Relaxed structures: amorphous SiO2/HfO2 with an oxide layer of 75% Lu and 25% Ta

Each slab has the added oxide between SiO2 below and HfO2 above. Learned potentials melted, quenched and relaxed it. DFT then relaxed only its middle, for up to 12 steps.

A slab (Hf24Lu6O110Si24Ta2), relaxed in r2SCAN:
166
Lattice="10.5 0 0 0 10.5 0 0 0 29" pbc="T T F"
O 7.487 4.775 5.235
O 4.785 4.361 5.345
O 6.222 2.207 5.508
O 2.153 3.563 5.705
O 9.976 4.324 5.669
O 9.567 6.902 5.7
Si 6.265 3.812 5.794
O 1.538 8.068 5.921
O 0.274 1.742 5.994
Si 8.825 5.439 5.998
O 9.984 9.557 6.09
O 6.051 10.086 6.067
O 8.296 1.01 6.161
Si 0.625 3.317 6.239
Si 3.409 4.463 6.228
O 2.889 5.972 6.249
O 4.306 8.141 6.324
Si 10.488 8.053 6.439
Si 6.728 1.001 6.491
Si 9.77 0.587 6.582
Si 2.859 7.511 6.689
Si 5.507 8.925 7.071
O 6.395 3.799 7.414
O 8.242 5.737 7.485
O 6.797 7.999 7.509
O 0.604 3.731 7.793
O 3.838 4.085 7.761
O 6.477 1.127 8.119
O 0.049 7.833 8.09
O 9.853 0.628 8.189
Si 7.15 6.618 8.302
O 2.609 7.785 8.273
Si 5.287 4.387 8.424
O 4.895 9.647 8.389
O 5.663 5.964 8.49
Si 1.292 8.209 9.078
Si 5.851 0.134 9.254
Si 1.076 3.507 9.337
O 1.288 9.797 9.388
Si 0.26 0.545 9.499
O 1.059 1.921 9.661
O 7.715 7.098 9.745
O 5.416 3.8 9.907
O 2.428 4.129 9.852
O 7.071 9.704 9.85
O 8.002 4.162 10.408
O 0.07 4.298 10.443
O 5.031 0.824 10.464
O 1.317 7.446 10.532
Si 6.989 8.272 10.593
O 9.856 0.338 10.835
O 5.463 7.913 10.928
Si 6.532 3.871 11.074
Si 9.251 4.328 11.398
O 6.676 2.402 11.686
Lu 2.098 5.029 11.663
O 3.822 6.007 11.759
Si 5.578 1.258 11.963
Si 1.674 8.042 12.045
O 7.808 8.283 12.038
Si 4.466 7.41 12.119
O 6.335 4.956 12.216
O 3.213 8.479 12.186
Si 10.363 0.09 12.347
O 9.24 5.649 12.343
O 0.756 9.283 12.4
O 6.481 10.479 12.394
O 9.367 3.081 12.48
O 0.718 1.337 12.924
O 1.282 6.775 12.981
Si 7.592 9.585 13.037
O 4.657 1.662 13.181
O 9.055 10.309 13.294
Si 0.133 2.749 13.45
O 1.125 4.045 13.437
Lu 7.238 6.258 13.445
O 5.299 7.384 13.504
Hf 10.312 5.949 14.188
O 7.149 9.083 14.463
O 9.149 7.462 14.769
O 8.588 4.948 14.884
O 4.258 9.943 14.858
O 10.285 2.62 15.037
Lu 5.272 1.329 15.222
O 6.322 3.42 15.275
O 7.612 1.112 15.428
O 3.539 4.558 15.354
O 0.978 9.735 15.448
Lu 5.391 8.28 15.54
O 6.35 6.167 15.596
Hf 8.315 2.951 15.689
Lu 8.889 9.778 15.775
O 3.097 1.51 15.988
O 0.562 5.555 15.965
Ta 2.691 9.986 16.009
Lu 1.732 3.64 16.114
Ta 5.138 4.596 16.195
Hf 8.155 6.851 16.468
O 3.401 8.184 16.573
O 7.21 8.489 16.857
O 9.865 8.086 17.324
O 5.022 0.347 17.506
O 4.902 3.171 17.48
O 9.473 0.252 17.58
O 8.645 2.947 17.568
O 5.018 5.688 17.788
O 8.897 5.657 17.837
O 2.175 10.41 17.849
O 1.678 2.596 17.948
Hf 0.379 6.376 17.941
O 2.035 5.159 17.956
Hf 3.499 1.665 18.206
Hf 3.51 7.02 18.459
Hf 0.464 9.618 18.459
O 1.573 7.822 18.718
O 4.883 8.209 19.014
Hf 8.839 1.454 19.116
Hf 5.455 10.019 19.347
O 7.081 3.106 19.519
Hf 5.336 4.309 19.505
Hf 8.584 4.45 19.47
Hf 1.582 3.878 19.563
O 10.141 3.009 19.683
O 3.545 3.157 19.652
O 7.223 0.398 19.794
O 0.117 5.535 19.783
O 10.434 0.338 19.882
O 3.847 0.539 19.862
O 6.966 5.614 19.915
O 3.694 5.741 19.974
O 1.829 4.434 21.57
O 5.331 4.431 21.568
O 8.826 4.433 21.567
O 1.833 9.684 21.574
O 5.327 9.682 21.568
O 8.828 9.682 21.57
O 1.829 1.712 21.766
O 5.327 1.71 21.767
O 8.828 1.709 21.764
O 1.83 6.962 21.764
O 5.329 6.959 21.762
O 8.829 6.961 21.765
Hf 0.079 0.598 22.055
Hf 3.578 0.597 22.056
Hf 7.077 0.597 22.052
Hf 0.078 5.849 22.052
Hf 3.579 5.847 22.05
Hf 7.078 5.847 22.051
Hf 1.829 3.184 23.154
Hf 5.328 3.185 23.155
Hf 8.827 3.185 23.152
Hf 1.831 8.433 23.156
Hf 5.329 8.434 23.152
Hf 8.829 8.434 23.155
O 0.076 4.481 23.526
O 3.58 4.479 23.526
O 7.079 4.481 23.529
O 0.078 9.73 23.53
O 3.582 9.729 23.532
O 7.076 9.73 23.527
O 0.078 2.039 23.579
O 3.577 2.038 23.581
O 7.079 2.039 23.577
O 0.08 7.288 23.579
O 3.58 7.286 23.577
O 7.079 7.288 23.576

A slab (Hf24Lu6O110Si24Ta2), relaxed in r2SCAN:
166
Lattice="10.5 0 0 0 10.5 0 0 0 29" pbc="T T F"
O 8.751 1.072 5.134
O 0.899 1.515 5.25
O 9.747 3.645 5.341
O 7.981 8.925 5.411
O 6.188 0.344 5.611
O 9.071 6.394 5.617
O 3.649 1.097 5.665
Si 9.928 2.061 5.721
Si 7.746 10.481 5.851
O 7.373 4.471 5.99
Si 8.949 4.845 6.123
Si 2.13 1.106 6.249
Si 8.864 7.868 6.293
O 10.311 8.581 6.372
Si 5.07 1.144 6.464
O 5.533 2.681 6.63
O 1.906 10.106 6.825
Si 6.373 3.944 7.14
O 9.815 1.931 7.35
O 2.064 2.247 7.382
O 8.029 0.079 7.457
O 5.334 5.141 7.481
Si 0.784 9.171 7.509
O 9.45 4.824 7.68
O 8.181 7.773 7.778
O 4.922 0.519 7.964
O 1.421 7.861 8.194
Si 9.256 0.728 8.289
O 7.304 3.575 8.434
O 10.433 10.126 8.521
O 3.167 4.187 8.631
Si 4.35 5.271 8.75
Si 2.384 2.801 8.846
O 3.718 6.763 8.829
Si 8.523 4.486 8.975
Si 7.918 7.441 9.31
Si 2.351 7.406 9.428
Si 4.781 1.029 9.488
O 3.347 1.762 9.64
O 7.968 5.865 9.564
O 8.878 1.078 9.799
O 1.134 3.088 9.786
O 6.505 7.843 10.026
O 5.983 1.892 10.106
O 9.06 8.211 10.137
O 9.231 3.784 10.204
O 5.075 4.973 10.161
O 2.716 8.703 10.31
O 1.516 6.451 10.431
O 4.808 10.194 10.365
Si 0.098 3.426 10.965
Si 3.821 9.363 11.26
Si 9.184 0.972 11.399
Si 6.303 7.608 11.625
Si 6.376 2.056 11.697
Si 9.167 8.45 11.733
O 10.338 2.054 11.794
Si 5.337 4.786 11.76
O 0.507 4.668 11.92
Si 0.926 6.255 11.945
O 9.627 9.989 11.914
O 6.464 3.646 11.961
O 4.823 8.239 11.984
O 7.8 1.391 12.076
O 6.144 6.135 12.213
O 10.208 7.32 12.254
O 7.64 8.226 12.38
O 5.297 1.384 12.633
O 4.017 4.533 12.632
O 3.105 9.934 12.57
O 2.018 6.47 13.116
Lu 3.405 8.13 13.873
Lu 3.991 0.838 14.04
Hf 2.771 4.614 14.271
O 3.049 2.61 14.583
O 0.86 4.28 14.741
O 5.34 8.963 14.786
O 3.92 6.363 14.891
O 8.054 9.909 14.909
O 7.763 6.35 15.212
Hf 7.161 8.222 15.349
O 2.975 9.563 15.359
O 0.145 9.408 15.601
O 5.052 1.1 16.021
O 9.211 1.675 16.078
O 8.253 3.975 16.06
Hf 10.296 3.658 16.219
O 3.185 4.555 16.375
O 5.852 4.807 16.357
Si 7.415 5.309 16.375
Ta 9.229 10.264 16.401
Lu 7.06 2.155 16.566
Ta 4.375 6.043 16.724
Hf 4.6 9.637 16.661
Lu 3.066 2.352 16.779
O 5.852 7.571 16.928
O 8.269 8.476 17.057
Lu 1.53 9.123 17.149
O 3.359 7.768 17.342
O 0.984 2.528 17.425
O 7.39 0.325 17.543
O 0.049 5.105 17.506
O 3.028 0.285 17.551
O 7.605 5.716 17.975
O 10.462 10.421 18.006
O 7.441 2.743 18.586
O 4.126 5.709 18.609
O 0.453 7.748 18.556
O 3.928 2.56 18.699
O 4.968 9.492 18.71
Hf 7.483 7.733 18.853
Hf 0.375 5.859 19.326
Hf 0.476 2.604 19.4
Hf 3.797 7.765 19.418
Hf 3.755 0.538 19.496
Hf 7.495 0.758 19.489
O 1.731 4.162 19.644
O 8.332 9.326 19.634
Hf 7.615 4.487 19.673
O 2.486 9.325 19.653
O 9.58 4.042 19.795
Hf 3.849 4.18 19.875
Lu 0.08 9.444 19.859
O 8.903 6.626 19.991
O 5.773 7.265 20.008
O 9.334 1.386 20.107
O 1.982 1.457 20.143
O 5.64 1.171 20.15
O 5.756 4.108 20.205
O 2.221 6.688 20.161
O 0.393 0.16 21.727
O 3.894 0.155 21.725
O 7.398 0.154 21.725
O 0.4 5.411 21.732
O 3.892 5.403 21.729
O 7.393 5.405 21.727
O 0.395 2.688 21.918
O 3.895 2.681 21.922
O 7.397 2.681 21.921
O 0.397 7.936 21.921
O 3.895 7.93 21.924
O 7.397 7.931 21.922
Hf 2.143 1.57 22.207
Hf 5.645 1.568 22.209
Hf 9.147 1.568 22.211
Hf 2.145 6.818 22.216
Hf 5.645 6.817 22.212
Hf 9.147 6.819 22.211
Hf 0.396 4.154 23.313
Hf 3.894 4.152 23.313
Hf 7.396 4.152 23.311
Hf 0.396 9.406 23.311
Hf 3.896 9.404 23.309
Hf 7.397 9.403 23.31
O 2.144 0.198 23.68
O 5.645 0.196 23.682
O 9.144 0.197 23.686
O 2.143 3.004 23.736
O 5.646 3.004 23.735
O 9.147 3.005 23.738
O 2.146 5.447 23.692
O 5.644 5.445 23.685
O 9.143 5.446 23.683
O 2.146 8.258 23.739
O 5.646 8.255 23.736
O 9.147 8.255 23.738

A slab (Hf24Lu6O110Si24Ta2), relaxed in r2SCAN:
166
Lattice="10.5 0 0 0 10.5 0 0 0 30" pbc="T T F"
O 8.5 3.417 5.264
O 6.526 1.433 5.783
Si 7.221 2.867 6.184
O 3.839 0.305 6.353
O 5.876 3.805 6.397
Si 5.399 0.698 6.749
Si 9.366 3.855 6.654
O 9.153 5.465 6.806
O 0.466 3.497 6.874
O 6.089 9.77 7.017
O 1.533 9.385 7.204
Si 2.679 0.043 7.5
O 8.234 2.994 7.536
O 3.312 3.668 7.497
O 7.688 7.738 7.595
O 1.906 1.447 7.732
Si 4.943 3.433 7.708
Si 1.785 3.06 7.799
O 5.182 1.82 7.939
Si 8.811 6.591 7.927
O 10.291 7.312 8.119
Si 6.584 8.789 8.184
Si 1.046 8.331 8.383
O 2.461 7.602 8.826
O 5.242 8.067 8.807
O 3.459 9.999 8.846
O 5.672 4.279 8.887
O 8.081 5.749 9.125
O 7.314 9.8 9.233
O 1.367 3.552 9.295
Si 3.756 8.474 9.378
O 0.505 9.265 9.597
Si 6.945 4.802 9.839
O 7.885 3.619 10.497
Si 1.473 4.189 10.752
O 2.369 5.545 10.766
O 3.442 8.07 10.949
Si 7.504 9.562 10.873
O 6.29 5.737 11.024
O 10.424 4.505 11.11
Si 0.104 8.954 11.116
O 0.626 7.394 11.21
O 8.993 9.033 11.196
O 6.479 8.363 11.344
Si 2.191 7.029 11.359
Si 9.112 3.669 11.577
O 7.124 0.396 11.724
O 2.19 3.178 11.784
Si 6.293 6.951 12.093
O 0.946 9.793 12.146
O 9.709 2.302 12.238
O 8.498 4.449 12.82
O 4.64 3.838 12.967
O 2.334 6.967 13.001
Si 3.147 3.292 13.104
O 4.951 6.914 13.06
O 7.457 6.774 13.228
Si 7.138 0.468 13.378
O 3.144 1.776 13.745
Lu 1.834 0.084 13.823
Si 3.645 7.527 13.832
Si 9.57 1.962 13.852
O 7.828 9.636 13.864
O 5.633 0.634 13.974
O 7.952 1.756 13.989
Si 8.146 5.455 13.974
O 2.511 4.31 14.221
O 3.467 9.056 14.21
O 10.484 0.786 14.378
O 9.435 6.197 14.638
O 10.073 3.24 14.823
Lu 4.758 4.908 14.791
O 7.019 4.809 14.937
Lu 1.146 5.839 14.862
O 3.47 6.706 15.228
Lu 8.209 8.155 15.157
Ta 4.479 1.195 15.355
O 4.955 2.969 15.841
O 6.118 8.006 15.776
O 2.833 0.347 15.867
O 1.072 7.766 15.869
Lu 3.189 8.747 16.585
Ta 10.271 3.322 16.733
O 1.048 4.754 16.723
O 9.328 9.176 16.67
O 5.249 0.38 16.83
O 8.654 1.922 16.824
Lu 6.949 3.406 16.766
O 5.411 5.657 16.953
Si 6.359 7.006 16.983
O 8.827 4.411 17.108
O 7.951 6.742 17.099
Si 0.198 8.452 17.07
O 1.366 9.464 17.567
O 0.457 2.167 18.125
O 10.483 7.336 18.309
Hf 8.491 0.723 18.413
O 6.599 2.079 18.481
O 3.216 7.089 18.463
O 6.02 7.538 18.492
O 3.337 1.738 18.707
O 3.526 9.713 18.665
O 3.27 4.549 18.826
O 6.81 4.71 18.817
Hf 8.631 5.736 18.783
O 6.938 10.007 18.816
Hf 1.681 0.517 18.913
Hf 5.102 0.6 18.948
O 10.364 4.708 18.999
Hf 1.613 5.788 19.003
Hf 4.894 5.793 19.072
O 10.143 10.272 19.099
O 8.679 2.04 19.963
O 8.49 7.299 20.033
Hf 3.296 8.366 20.225
Hf 6.772 8.533 20.244
Hf 3.315 3.07 20.27
Hf 6.817 3.194 20.253
Hf 10.378 3.151 20.309
Hf 10.205 8.59 20.25
O 1.488 7.233 20.398
O 1.505 1.95 20.486
O 5.113 1.976 20.513
O 4.925 7.164 20.586
O 1.638 9.759 20.616
O 1.616 4.507 20.718
O 5.068 4.468 20.686
O 8.53 4.487 20.718
O 5.068 9.761 20.666
O 8.491 9.636 20.836
O 3.299 3.336 22.376
O 6.796 3.34 22.378
O 10.302 3.344 22.374
O 3.301 8.588 22.367
O 6.801 8.592 22.371
O 10.3 8.593 22.375
O 3.302 0.615 22.569
O 6.803 0.619 22.564
O 10.302 0.62 22.561
O 3.3 5.862 22.563
O 6.802 5.867 22.566
O 10.299 5.871 22.572
Hf 5.051 4.747 22.857
Hf 1.548 4.752 22.858
Hf 8.551 4.754 22.859
Hf 1.551 10.002 22.853
Hf 5.052 10.001 22.853
Hf 8.552 10.003 22.854
Hf 3.301 2.085 23.96
Hf 6.802 2.085 23.959
Hf 10.303 2.087 23.956
Hf 3.302 7.335 23.951
Hf 6.802 7.338 23.954
Hf 10.302 7.341 23.96
O 1.547 3.379 24.332
O 5.047 3.38 24.336
O 8.553 3.379 24.329
O 1.553 8.631 24.326
O 5.05 8.63 24.325
O 8.55 8.632 24.327
O 1.55 0.937 24.382
O 5.054 0.938 24.381
O 8.552 0.937 24.382
O 1.553 6.189 24.383
O 5.051 6.189 24.377
O 8.549 6.19 24.388

A slab (Hf24Lu6O110Si24Ta2), relaxed in r2SCAN:
166
Lattice="10.5 0 0 0 10.5 0 0 0 29" pbc="T T F"
O 1.021 2.878 5.186
O 8.848 3.365 5.165
O 9.662 0.844 5.316
O 8.934 8.699 5.313
O 3.728 3.622 5.351
O 1.872 5.429 5.372
O 8.555 5.945 5.395
O 6.349 4.383 5.647
O 5.6 1.878 5.654
Si 10.038 2.383 5.705
Si 2.183 3.877 5.781
Si 7.954 4.515 5.912
O 3.03 7.819 6
Si 8.817 10.15 6.048
Si 5.149 3.364 6.099
Si 9.135 7.288 6.114
O 4.617 9.996 6.168
O 7.244 10.468 6.165
Si 1.817 6.752 6.328
O 0.26 7.228 6.292
Si 5.798 0.552 6.544
Si 4.233 8.568 6.834
O 5.679 7.827 7.03
O 10.024 2.492 7.333
O 2.139 3.711 7.402
O 8.171 4.303 7.527
O 8.223 7.359 7.473
O 9.385 9.998 7.549
O 4.959 3.397 7.727
O 2.187 6.271 7.839
O 5.723 0.973 8.126
Si 6.803 7.678 8.199
Si 9.48 3.697 8.275
O 3.749 8.803 8.349
O 1.15 9.013 8.346
O 0.044 4.913 8.378
Si 1.66 4.864 8.434
Si 10.202 9.527 8.83
Si 5.337 2.356 8.891
Si 2.485 8.902 9.317
O 6.539 8.406 9.516
O 6.494 3.06 9.722
O 4.078 2.042 9.819
O 9.099 3.301 9.767
O 9.69 8.232 9.75
O 10.118 0.287 9.853
O 2.078 4.679 9.976
O 2.767 10.261 10.114
O 2.442 7.685 10.354
Si 7.783 3.046 10.71
O 10.343 5.857 10.815
Si 3.617 0.898 10.859
Si 9.436 7.212 11.042
O 7.983 1.499 11.129
Si 9.295 0.539 11.25
O 7.854 6.898 11.179
Si 1.195 5.128 11.288
O 2.473 1.583 11.748
O 4.644 6.907 11.714
O 4.876 0.373 11.761
Si 3.092 7.351 11.846
Lu 6.731 8.831 11.796
O 8.63 9.729 11.842
O 7.537 4.026 11.918
O 0.902 3.766 12.13
O 10.367 1.33 12.213
O 2.066 6.081 12.287
Si 1.204 2.227 12.487
Lu 6.319 5.691 12.455
O 9.997 7.666 12.519
O 2.805 8.581 12.82
O 6.776 7.454 13.465
Hf 5.484 1.092 13.665
O 4.533 2.809 13.67
O 6.708 9.91 13.796
O 1.659 1.924 13.995
Si 9.62 7.232 14.038
Lu 2.217 10.184 14.008
O 3.516 5.11 14.224
O 8.975 5.769 14.164
O 7.15 2.001 14.357
O 6.045 4.745 14.44
Si 4.587 4.029 14.743
O 4.123 0.254 14.849
O 0.193 0.066 14.881
Lu 8.456 0.358 14.944
Hf 1.739 5.575 14.882
O 0.549 7.302 14.892
O 8.931 8.487 14.881
Lu 7.955 4.025 15.019
Ta 6.742 8.255 15.2
O 0.703 3.995 15.274
O 4.95 8.273 15.548
Hf 0.603 2.068 15.739
O 9.123 2.333 16.033
O 2.16 9.389 16
O 4.296 3.546 16.281
O 7.294 6.83 16.309
O 7.183 9.802 16.342
Hf 0.19 8.907 16.384
O 2.398 6.01 16.577
Hf 3.985 9.617 16.683
O 9.657 10.457 17.143
O 1.758 1.864 17.248
O 7.37 4.391 17.151
O 4.33 0.828 17.714
O 9.071 7.877 17.805
Hf 3.349 2.824 17.908
O 9.692 4.865 17.896
Ta 8.041 6.088 17.936
O 3.9 8.065 18
Lu 8.479 2.824 18.076
O 1.123 8.179 18.08
Hf 8.079 9.941 18.317
Hf 2.558 6.542 18.457
O 2.106 4.277 18.66
O 7.22 1.251 18.752
O 6.26 9.384 18.832
O 6.657 6.567 19.035
Hf 5.286 0.757 19.539
Hf 0.267 4.536 19.584
Hf 5.172 7.87 19.613
Hf 10.287 7.853 19.578
O 4.18 2.458 19.719
O 9.522 2.958 19.859
O 9.146 6.196 19.902
O 3.919 6.328 19.939
O 1.173 6.372 19.879
O 9.163 9.532 19.945
O 4.138 9.7 20.098
O -0.001 0.963 21.652
O 5.252 0.966 21.671
O 0 4.458 21.656
O 5.25 4.464 21.671
O 0 7.963 21.654
O 5.253 7.96 21.67
O 7.971 4.46 21.849
O 7.972 7.959 21.846
O 2.724 0.962 21.858
O 7.971 0.959 21.855
O 2.726 4.458 21.861
O 2.727 7.963 21.86
Hf 9.089 2.71 22.134
Hf 9.09 6.21 22.133
Hf 9.088 9.709 22.133
Hf 3.842 2.71 22.157
Hf 3.843 6.211 22.154
Hf 3.841 9.713 22.153
Hf 1.248 0.96 23.242
Hf 1.252 4.457 23.244
Hf 1.251 7.961 23.241
Hf 6.509 7.957 23.248
Hf 6.507 0.958 23.253
Hf 6.507 4.459 23.25
O 5.213 2.714 23.63
O 10.457 2.709 23.608
O 5.212 6.211 23.63
O 10.458 6.211 23.608
O 5.211 9.713 23.625
O 10.456 9.715 23.607
O 2.399 2.707 23.678
O 7.655 2.711 23.666
O 2.398 6.21 23.67
O 7.656 6.21 23.664
O 2.397 9.71 23.674
O 7.655 9.704 23.667

A slab (Hf24Lu6O110Si24Ta2), relaxed in r2SCAN:
166
Lattice="10.5 0 0 0 10.5 0 0 0 30" pbc="T T F"
O 0.058 4.29 5.496
O 0.013 8.662 5.488
O 9.067 2.102 5.604
O 8.322 10.027 5.566
O 1.52 6.485 5.738
O 8.272 7.332 5.761
O 2.578 8.879 5.827
O 6.614 1.457 5.885
O 2.605 4.09 5.861
O 8.034 4.657 5.958
Si 9.034 8.709 6.137
Si 8.101 0.973 6.24
Si 9.26 3.594 6.165
Si 1.323 4.971 6.235
Si 1.286 8.006 6.216
O 4.25 2.17 6.345
O 4.821 10.1 6.251
O 4.728 7.453 6.382
Si 5.319 1.043 6.741
O 4.949 4.838 6.683
Si 3.943 8.838 6.677
Si 3.852 3.66 6.773
Si 8.076 6.075 6.765
Si 5.199 6.271 7.388
O 6.773 6.34 7.649
O 9.481 3.463 7.782
O 9.29 6.03 7.846
O 1.049 8.034 7.828
O 9.126 8.83 7.762
O 8.233 0.871 7.863
O 1.112 4.947 7.863
O 5.707 0.946 8.331
O 3.523 3.583 8.333
O 3.565 8.89 8.256
Si 10.117 4.784 8.486
O 4.507 6.543 8.835
Si 10.39 8.672 8.764
Si 7.152 0.854 9.082
O 1.491 1.993 9.11
O 0.344 10.198 9.121
Si 4.068 7.96 9.508
Si 2.83 2.973 9.617
Si 0.604 0.991 9.933
O 6.894 2.154 10.049
O 7.388 10.078 10.046
O 9.885 4.802 10.062
O 10.277 7.882 10.138
O 5.226 8.736 10.267
O 4.029 2.221 10.371
O 2.069 4.124 10.43
O 2.903 7.581 10.567
Si 5.541 2.08 11.024
Si 6.238 9.631 11.193
O 0.007 1.198 11.342
O 5.522 0.562 11.588
Si 9.478 5.04 11.607
Si 10.244 7.903 11.765
O 8.195 4.224 12.038
O 5.728 3.279 12.067
Si 1.928 4.229 12.052
O 9.324 6.601 12.089
Si 2.759 7.139 12.122
O 9.853 9.349 12.29
O 0.334 4.594 12.447
O 2.807 5.545 12.395
O 1.187 7.586 12.491
O 6.658 8.852 12.484
O 2.269 2.771 12.564
Si 10.308 0.327 12.863
Si 6.8 4.147 12.956
O 3.629 7.956 13.169
O 1.343 0.359 13.411
O 6.33 5.59 13.428
O 9.14 1.038 13.617
O 7.115 3.341 14.334
Lu 5.561 8.507 14.314
Ta 2.035 2.112 14.453
Lu 0.082 5.457 14.661
Lu 2.044 8.619 14.675
O 1.869 4.024 14.779
O 6.151 10.438 15.049
Lu 7.69 1.432 15.132
O 3.631 1.625 15.168
O 0.084 9.238 15.236
O 9.065 6.803 15.431
O 1.724 6.617 15.463
O 3.789 9.251 15.527
Lu 6.577 5.222 15.595
O 0.783 1.66 15.677
O 9.671 4.149 15.86
O 6.128 7.262 15.979
O 4.618 4.749 16.191
Hf 4.642 0.346 16.411
Ta 9.532 8.313 16.407
Hf 2.759 5.085 16.499
O 8.786 1.489 16.945
O 8.011 9.242 16.92
O 6.144 1.756 17.056
Hf 10.33 2.792 17.119
O 1.865 3.54 17.403
O 7.141 5.071 17.695
O 0.103 7.943 17.886
O 5.619 9.477 17.858
Hf 6.354 7.54 17.967
O 3.779 0.98 18.153
Hf 7.21 0.303 18.262
O 2.605 6.033 18.303
Hf 6.319 3.458 18.49
O 0.67 1.616 18.712
O 3.185 8.805 18.724
Hf 2.546 2.367 19.018
O 4.406 3.638 19.03
O 9.579 3.615 18.967
O 8.055 7.456 19.067
O 7.514 2.041 19.196
O 5.185 6.594 19.183
Hf 1.673 7.742 19.235
O 8.928 10.36 19.213
Hf 9.467 1.736 19.838
Hf 4.084 10.129 19.816
Lu 8.829 5.44 19.876
Hf 3.772 5.421 19.951
O 6.095 0.008 20.146
Hf 9.429 8.641 20.143
O 0.775 9.419 20.184
O 10.467 6.921 20.347
O 2.281 3.866 20.434
O 6.899 4.171 20.374
O 2.716 0.982 20.461
O 2.539 6.75 20.841
O 8.275 1.225 21.486
O 0.231 1.735 21.543
O 3.3 9.407 21.631
O 10.363 4.827 21.72
O 8.228 6.056 21.823
O 4.812 5.27 21.939
O 8.4 8.887 21.879
O 5.716 8.644 22.02
Hf 1.605 0.094 22.22
Hf 1.319 3.439 22.185
Hf 6.303 3.752 22.206
Hf 6.745 10.49 22.288
O 5.609 1.83 22.36
Hf 1.211 6.701 22.442
O 0.753 8.669 22.556
O 2.632 1.99 22.712
Hf 6.883 7.173 22.968
Hf 9.303 1.675 23.13
O 2.247 4.896 23.191
O 7.936 3.17 23.252
Hf 9.091 4.983 23.348
Hf 4.091 8.81 23.423
O 2.794 7.223 23.649
Hf 9.476 8.954 23.589
O 0.124 0.225 23.741
O 6.813 5.246 23.654
O 8.125 0.131 23.796
Hf 4.218 1.58 23.793
O 10.399 3.363 23.773
Hf 4.101 5.483 23.754
O 10.175 6.643 23.834
O 5.409 10.391 23.914
O 2.896 10.372 23.953
O 5.18 7.196 24.187
O 4.549 3.53 24.268
O 7.942 7.931 24.36
